Relaxed crystal structures

Ca2PCl (R-3m), relaxed in r2SCAN+rVV10:
{"group": "R-3m", "cell": {"a": 4.163, "c": 20.014}, "sites": [["Ca", "6c", 0, 0, 0.2612], ["P", "3a", 0, 0, 0], ["Cl", "3b", 0, 0, 0.5]]}

AlP (F-43m), relaxed in r2SCAN+rVV10:
{"group": "F-43m", "cell": {"a": 5.47}, "sites": [["Al", "4a", 0, 0, 0], ["P", "4c", 0.25, 0.25, 0.25]]}

MgSiP2 (I-42d), relaxed in r2SCAN+rVV10:
{"group": "I-42d", "cell": {"a": 5.716, "c": 10.151}, "sites": [["Mg", "4a", 0, 0, 0], ["Si", "4b", 0, 0, 0.5], ["P", "8d", 0.2924, 0.25, 0.125]]}

Mg2PCl (I-42d), relaxed in r2SCAN+rVV10:
{"group": "I-42d", "cell": {"a": 5.688, "c": 12.185}, "sites": [["P", "4a", 0, 0, 0], ["Cl", "4b", 0, 0, 0.5], ["Mg", "8d", 0.2179, 0.25, 0.125]]}

NaMg2PCl2 (P-3m1), relaxed in r2SCAN+rVV10:
{"group": "P-3m1", "cell": {"a": 4.01, "c": 9.955}, "sites": [["P", "1a", 0, 0, 0], ["Mg", "2d", "1/3", "2/3", 0.1137], ["Cl", "2d", "1/3", "2/3", 0.3493], ["Na", "1b", 0, 0, 0.5]]}

KMg2PCl2 (P-3m1), relaxed in r2SCAN+rVV10:
{"group": "P-3m1", "cell": {"a": 4.082, "c": 10.673}, "sites": [["P", "1a", 0, 0, 0], ["Mg", "2d", "1/3", "2/3", 0.1041], ["Cl", "2d", "1/3", "2/3", 0.3237], ["K", "1b", 0, 0, 0.5]]}

NaMg2PBr2 (P-3m1), relaxed in r2SCAN+rVV10:
{"group": "P-3m1", "cell": {"a": 4.059, "c": 10.576}, "sites": [["P", "1a", 0, 0, 0], ["Mg", "2d", "1/3", "2/3", 0.1059], ["Br", "2d", "1/3", "2/3", 0.3421], ["Na", "1b", 0, 0, 0.5]]}

Na3Mg2PCl4 (R-3m), relaxed in r2SCAN+rVV10:
{"group": "R-3m", "cell": {"a": 3.989, "c": 49.025}, "sites": [["P", "3a", 0, 0, 0], ["Mg", "6c", 0, 0, 0.3565], ["Cl", "6c", 0, 0, 0.4044], ["Na", "6c", 0, 0, 0.1017], ["Cl", "6c", 0, 0, 0.1991], ["Na", "3b", 0, 0, 0.5]]}

K3Mg2PCl4 (R-3m), relaxed in r2SCAN+rVV10:
{"group": "R-3m", "cell": {"a": 4.163, "c": 54.52}, "sites": [["P", "3a", 0, 0, 0], ["Mg", "6c", 0, 0, 0.3533], ["Cl", "6c", 0, 0, 0.3963], ["K", "6c", 0, 0, 0.0966], ["Cl", "6c", 0, 0, 0.2017], ["K", "3b", 0, 0, 0.5]]}

NaMg2PCl2 (R-3m), relaxed in r2SCAN+rVV10:
{"group": "R-3m", "cell": {"a": 4.006, "c": 29.914}, "sites": [["P", "3a", 0, 0, 0], ["Mg", "6c", 0, 0, 0.2954], ["Cl", "6c", 0, 0, 0.217], ["Na", "3b", 0, 0, 0.5]]}

Na3Mg2PBr4 (R-3m), relaxed in r2SCAN+rVV10:
{"group": "R-3m", "cell": {"a": 4.088, "c": 52.388}, "sites": [["P", "3a", 0, 0, 0], ["Mg", "6c", 0, 0, 0.3546], ["Br", "6c", 0, 0, 0.4022], ["Na", "6c", 0, 0, 0.1004], ["Br", "6c", 0, 0, 0.1997], ["Na", "3b", 0, 0, 0.5]]}

LiMg2PCl2 (P-3m1), relaxed in r2SCAN+rVV10:
{"group": "P-3m1", "cell": {"a": 3.935, "c": 9.644}, "sites": [["P", "1a", 0, 0, 0], ["Mg", "2d", "1/3", "2/3", 0.1197], ["Cl", "2d", "1/3", "2/3", 0.3631], ["Li", "1b", 0, 0, 0.5]]}

Ca2PBr (R-3m), relaxed in r2SCAN+rVV10:
{"group": "R-3m", "cell": {"a": 4.207, "c": 20.881}, "sites": [["Ca", "6c", 0, 0, 0.2649], ["P", "3a", 0, 0, 0], ["Br", "3b", 0, 0, 0.5]]}
